Relaxed structures: In0.9375Ga0.0625As0.9375Sb0.0625/In0.5Al0.5As0.8125Sb0.1875 on InAs(001)

Each layer is strained to the substrate's lattice, and an alloy is one quasirandom cell.

Bulk In0.9375Ga0.0625As0.9375Sb0.0625, strained in its (001) plane (In0.9375Ga0.0625As0.9375Sb0.0625), relaxed in r2SCAN+rVV10:
{"group": "Pm", "cell": {"a": 8.607, "b": 8.607, "c": 12.18, "beta": 90.0}, "sites": [["As", "1a", 0.2501, 0, 0.4377], ["As", "1a", 0.2511, 0, 0.935], ["As", "1a", 0.7488, 0, 0.935], ["As", "1a", 0.75, 0, 0.4375], ["As", "1b", 0.2499, 0.5, 0.9374], ["As", "1b", 0.2613, 0.5, 0.4448], ["As", "1b", 0.7385, 0.5, 0.4447], ["As", "2c", 0.0017, 0.2487, 0.1923], ["As", "2c", 0.0023, 0.2484, 0.6852], ["As", "2c", 0.4977, 0.2601, 0.678], ["As", "2c", 0.4984, 0.2475, 0.1897], ["Ga", "1b", 0.4998, 0.5, 0.5619], ["In", "1a", 0.0004, 0, 0.0623], ["In", "1a", 0.0015, 0, 0.5605], ["In", "1a", 0.4986, 0, 0.5606], ["In", "1a", 0.4996, 0, 0.0615], ["In", "1b", 0.0104, 0.5, 0.07], ["In", "1b", 0.4898, 0.5, 0.0693], ["In", "1b", 0.9998, 0.5, 0.5623], ["In", "2c", 0.2522, 0.2509, 0.317], ["In", "2c", 0.2525, 0.2518, 0.8102], ["In", "2c", 0.7475, 0.2422, 0.8034], ["In", "2c", 0.7478, 0.2524, 0.3152], ["Sb", "1b", 0.7503, 0.5, 0.9378]]}

Bulk In0.5Al0.5As0.8125Sb0.1875, strained in its (001) plane (8 Al, 13 As, 8 In and 3 Sb atoms), relaxed in r2SCAN+rVV10:
32
Lattice="8.6069 0 0 0 8.6069 0 0 0 11.6297" pbc="T T T"
Al 4.244 0.001 0.581
Al 4.317 4.304 0.648
In 0.053 0.064 0.678
Al 8.573 4.239 0.73
As 2.172 4.261 1.948
As 2.292 0.037 2.07
As 6.415 4.36 2.051
Sb 6.323 8.536 2.191
In 2.28 6.41 3.496
In 2.212 2.195 3.612
Al 6.318 6.296 3.582
In 6.42 2.274 3.695
Sb 8.531 6.44 4.996
As 0.029 2.171 5.13
As 4.391 6.312 5.116
As 4.291 2.27 5.229
Al 4.324 4.308 6.6
In 4.341 8.585 6.566
In 8.572 0.044 6.677
In 8.593 4.267 6.705
As 2.298 4.395 8.002
As 6.311 4.284 8.112
As 2.19 8.533 8.104
As 6.415 0.031 8.218
Al 2.291 6.424 9.4
Al 6.317 6.436 9.432
In 2.202 2.205 9.494
Al 6.397 2.189 9.517
Sb 0.013 6.348 10.767
As 8.506 2.274 10.862
As 4.287 6.443 10.889
As 4.398 2.168 10.978

A superlattice of the two layers (12 Al, 42 As, 1 Ga, 35 In and 6 Sb atoms), relaxed in r2SCAN:
96
Lattice="8.6069 0 0 0 8.6069 0 0 0 35.7224" pbc="T T T"
In 4.33 8.56 0.727
In 0.032 4.233 0.85
In 4.297 4.328 0.803
In 8.603 0.058 0.858
As 2.18 4.307 2.346
As 6.45 4.291 2.315
As 2.209 8.587 2.315
As 6.417 8.604 2.345
In 2.224 2.145 3.836
In 6.397 2.164 3.853
In 2.178 6.446 3.87
In 6.443 6.428 3.853
As 0.011 2.143 5.261
As 0.003 6.456 5.343
As 4.313 6.353 5.434
As 4.305 2.238 5.458
In 0.002 0.033 6.81
In 0.006 4.265 6.806
Ga 4.304 4.302 6.858
In 4.306 8.592 6.872
As 2.129 0.019 8.348
As 6.482 0.02 8.343
As 2.234 4.279 8.259
As 6.378 4.278 8.254
In 2.081 6.431 9.786
In 6.523 6.433 9.778
In 2.166 2.171 9.872
In 6.437 2.169 9.865
As 4.305 2.136 11.417
As 8.601 2.169 11.38
As 8.601 6.44 11.382
Sb 4.304 6.475 11.426
In 8.603 0.005 12.911
In 8.587 4.301 12.929
In 4.311 4.212 13.001
In 4.294 0.097 13.069
As 2.101 0.03 14.528
As 6.491 0.021 14.522
As 2.131 4.28 14.451
As 6.462 4.289 14.499
In 2.11 2.198 16.042
In 2.157 6.419 15.973
In 6.43 6.448 16.018
In 6.472 2.168 16.052
As 0.009 6.35 17.502
As 4.287 2.177 17.553
As 8.597 2.26 17.599
As 4.271 6.451 17.564
Al 4.211 0.024 18.816
Al 4.294 4.302 18.89
Al 8.591 4.339 18.937
In 0.066 8.576 18.937
As 2.163 4.297 20.194
As 2.291 0.021 20.333
As 6.419 4.376 20.254
Sb 6.308 8.542 20.402
In 2.188 2.208 21.83
Al 6.302 6.303 21.795
In 2.296 6.412 21.767
In 6.441 2.287 21.898
Sb 8.516 6.447 23.216
As 0.025 2.176 23.364
As 4.296 2.278 23.422
As 4.408 6.319 23.363
Al 4.329 4.3 24.816
In 4.347 8.605 24.787
In 8.568 0.044 24.905
In 8.588 4.278 24.928
As 2.302 4.394 26.213
As 6.306 4.281 26.331
As 2.193 8.536 26.323
As 6.412 0.036 26.447
Al 2.3 6.42 27.611
Al 6.312 6.431 27.647
In 2.206 2.21 27.713
Al 6.397 2.195 27.738
Sb 0.015 6.333 28.966
As 8.506 2.286 29.07
As 4.289 6.438 29.107
As 4.402 2.172 29.202
Al 4.251 8.604 30.425
In 0.05 0.061 30.477
Al 4.321 4.306 30.508
Al 8.573 4.239 30.581
As 2.17 4.257 31.799
As 2.276 0.036 31.873
As 6.422 4.362 31.92
Sb 6.346 8.525 32.016
In 2.249 6.429 33.313
In 2.202 2.168 33.44
Al 6.352 6.31 33.443
In 6.434 2.25 33.537
As 4.371 6.401 34.895
Sb 8.553 6.44 34.896
As 0.038 2.153 34.981
As 4.288 2.176 35.037
